Relaxed crystal structures

LuNpS2 (R-3m), relaxed in r2SCAN:
{"group": "R-3m", "cell": {"a": 3.846, "c": 19.686}, "sites": [["Lu", "3a", 0, 0, 0], ["Np", "3b", 0, 0, 0.5], ["S", "6c", 0, 0, 0.257]]}

LaUS2 (R-3m), relaxed in r2SCAN:
{"group": "R-3m", "cell": {"a": 4.048, "c": 20.233}, "sites": [["La", "3a", 0, 0, 0], ["U", "3b", 0, 0, 0.5], ["S", "6c", 0, 0, 0.246]]}

LaUSe2 (R-3m), relaxed in r2SCAN:
{"group": "R-3m", "cell": {"a": 4.253, "c": 20.842}, "sites": [["La", "3a", 0, 0, 0], ["U", "3b", 0, 0, 0.5], ["Se", "6c", 0, 0, 0.2471]]}

LaNdS2 (R-3m), no spin, relaxed in r2SCAN:
{"group": "R-3m", "cell": {"a": 4.115, "c": 20.162}, "sites": [["La", "3a", 0, 0, 0], ["Nd", "3b", 0, 0, 0.5], ["S", "6c", 0, 0, 0.2481]]}

EuThSe2 (R-3m), relaxed in r2SCAN:
{"group": "R-3m", "cell": {"a": 4.164, "c": 21.515}, "sites": [["Eu", "3a", 0, 0, 0], ["Th", "3b", 0, 0, 0.5], ["Se", "6c", 0, 0, 0.2503]]}

LaThSe2 (R-3m), relaxed in r2SCAN:
{"group": "R-3m", "cell": {"a": 4.236, "c": 21.05}, "sites": [["La", "3a", 0, 0, 0], ["Th", "3b", 0, 0, 0.5], ["Se", "6c", 0, 0, 0.2483]]}

EuUS2 (R-3m), relaxed in r2SCAN:
{"group": "R-3m", "cell": {"a": 3.988, "c": 20.395}, "sites": [["Eu", "3a", 0, 0, 0], ["U", "3b", 0, 0, 0.5], ["S", "6c", 0, 0, 0.2483]]}

EuUS2 (P4/nmm), relaxed in r2SCAN:
{"group": "P4/nmm", "origin": 2, "cell": {"a": 4.056, "c": 11.516}, "sites": [["Eu", "2c", 0.25, 0.25, 0.1256], ["S", "2c", 0.25, 0.25, 0.3725], ["U", "2c", 0.25, 0.25, 0.6185], ["S", "2c", 0.25, 0.25, 0.8702]]}

LaUS2 (P4/nmm), relaxed in r2SCAN:
{"group": "P4/nmm", "origin": 2, "cell": {"a": 4.064, "c": 11.55}, "sites": [["La", "2c", 0.25, 0.25, 0.1295], ["S", "2c", 0.25, 0.25, 0.3788], ["U", "2c", 0.25, 0.25, 0.6204], ["S", "2c", 0.25, 0.25, 0.8717]]}

AcS (Fm-3m), no spin, relaxed in r2SCAN:
{"group": "Fm-3m", "cell": {"a": 6.099}, "sites": [["Ac", "4a", 0, 0, 0], ["S", "4b", 0.5, 0.5, 0.5]]}

LaPaSe2 (R-3m), relaxed in r2SCAN:
{"group": "R-3m", "cell": {"a": 4.108, "c": 21.584}, "sites": [["La", "3a", 0, 0, 0], ["Pa", "3b", 0, 0, 0.5], ["Se", "6c", 0, 0, 0.2462]]}
